Relaxed structures: P-3m1 Ta2C(0001) on I4/mmm BaO2(001)

5 cells of Ta2C(0001) on 3 of BaO2(001), with [1-100] along [110]; the film is strained by +3.7% and −0.2% in the plane and −0.9% along its normal. The learned potential PET-MAD placed the film on the substrate, for up to three pairs of terminations. DFT then relaxed up to 6 Å on each side of the interface, with the rest of the substrate held and the rest of the film rigid, and the same atoms of each slab alone.

The interface (18 Ba, 15 C, 36 O and 30 Ta atoms), relaxed in r2SCAN+rVV10:
99
Lattice="3.7904 3.7904 0 -7.5807 3.7904 0 0 0 48" pbc="T T F"
O -3.794 3.781 7.276
O -0.004 3.781 7.276
O -3.794 7.572 7.276
Ba -1.901 1.881 8.035
Ba -5.691 5.672 8.035
Ba -1.901 5.672 8.035
O -3.797 3.783 8.77
O -0.006 3.783 8.77
O -3.797 7.573 8.77
O -1.898 1.897 10.673
O 1.892 1.897 10.673
O -1.898 5.687 10.673
Ba -3.794 3.784 11.415
Ba -0.003 3.784 11.415
Ba -3.794 7.574 11.415
O -1.895 1.895 12.152
O 1.895 1.895 12.152
O -1.895 5.686 12.152
O 0 0 14.068
O -3.79 3.79 14.068
O 0 3.79 14.068
Ba -1.895 1.895 14.813
Ba 1.895 1.895 14.813
Ba -1.895 5.686 14.813
O 0 0 15.558
O -3.79 3.79 15.558
O 0 3.79 15.558
O -1.895 1.895 17.475
O 1.895 1.895 17.475
O -1.895 5.686 17.475
Ba 0 0 18.22
Ba -3.79 3.79 18.22
Ba 0 3.79 18.22
O -1.895 1.895 18.965
O 1.895 1.895 18.965
O -1.895 5.686 18.965
O 0 0 20.881
O -3.79 3.79 20.881
O 0 3.79 20.881
Ba -1.899 1.89 21.691
Ba 1.887 1.886 21.683
Ba -1.9 5.681 21.69
O -3.79 3.779 22.347
O -0.012 3.791 22.347
O 3.779 3.778 22.344
O 1.873 1.872 24.392
O -1.917 1.895 24.499
O -1.897 5.663 24.504
Ba -3.812 3.797 24.85
Ba 0.006 3.767 24.849
Ba 3.76 3.762 24.837
O 0.649 0.666 27.497
O 1.433 3.685 27.491
O -3.919 5.237 27.492
Ta -2.884 1.603 28.592
Ta 0.158 2.421 28.611
Ta 3.186 3.197 28.63
Ta -5.167 3.957 28.612
Ta -2.199 4.707 28.594
C -1.156 1.162 29.828
C 1.886 1.894 29.828
C -3.39 3.445 29.821
C -0.357 4.202 29.819
C -2.641 6.436 29.828
Ta 0.625 0.639 31.036
Ta -1.639 2.93 31.017
Ta 1.387 3.677 31.048
Ta -3.913 5.189 31.044
Ta -0.87 5.955 31.019
Ta -2.944 1.61 33.476
Ta 0.088 2.369 33.476
Ta 3.12 3.127 33.476
Ta -5.218 3.885 33.476
Ta -2.186 4.643 33.476
C -1.175 1.108 34.708
C 1.858 1.866 34.708
C -3.449 3.382 34.708
C -0.417 4.14 34.708
C -2.691 6.414 34.708
Ta 0.597 0.604 35.94
Ta -1.677 2.879 35.94
Ta 1.355 3.637 35.94
Ta -3.951 5.153 35.94
Ta -0.919 5.911 35.94
Ta -2.964 1.588 38.351
Ta 0.068 2.346 38.351
Ta 3.1 3.104 38.351
Ta -5.239 3.862 38.351
Ta -2.206 4.62 38.351
C -1.196 1.085 39.562
C 1.836 1.843 39.562
C -3.471 3.359 39.562
C -0.438 4.117 39.562
C -2.713 6.391 39.562
Ta 0.576 0.581 40.794
Ta -1.698 2.856 40.794
Ta 1.334 3.614 40.794
Ta -3.973 5.13 40.794
Ta -0.94 5.888 40.794

The strained slab of P-3m1 Ta2C(0001) alone (15 C and 30 Ta atoms), relaxed in r2SCAN+rVV10:
45
Lattice="3.7904 3.7904 0 -7.5807 3.7904 0 0 0 25.6" pbc="T T F"
Ta -2.879 1.677 6.697
Ta 0.153 2.435 6.697
Ta 3.186 3.193 6.697
Ta -5.153 3.951 6.697
Ta -2.121 4.709 6.697
C -1.12 1.169 7.888
C 1.913 1.927 7.888
C -3.394 3.443 7.888
C -0.362 4.201 7.888
C -2.636 6.476 7.888
Ta 0.644 0.662 9.117
Ta -1.63 2.936 9.117
Ta 1.402 3.694 9.117
Ta -3.905 5.21 9.117
Ta -0.872 5.968 9.117
Ta -2.929 1.63 11.57
Ta 0.103 2.388 11.57
Ta 3.135 3.146 11.57
Ta -5.204 3.904 11.57
Ta -2.171 4.662 11.57
C -1.16 1.127 12.801
C 1.872 1.885 12.801
C -3.434 3.401 12.801
C -0.402 4.16 12.801
C -2.676 6.434 12.801
Ta 0.612 0.624 14.033
Ta -1.663 2.898 14.033
Ta 1.37 3.656 14.033
Ta -3.937 5.172 14.033
Ta -0.905 5.93 14.033
Ta -2.95 1.608 16.445
Ta 0.082 2.366 16.445
Ta 3.115 3.124 16.445
Ta -5.224 3.882 16.445
Ta -2.192 4.64 16.445
C -1.182 1.104 17.655
C 1.85 1.862 17.655
C -3.456 3.378 17.655
C -0.424 4.136 17.655
C -2.698 6.411 17.655
Ta 0.59 0.601 18.887
Ta -1.684 2.875 18.887
Ta 1.348 3.633 18.887
Ta -3.958 5.149 18.887
Ta -0.926 5.907 18.887
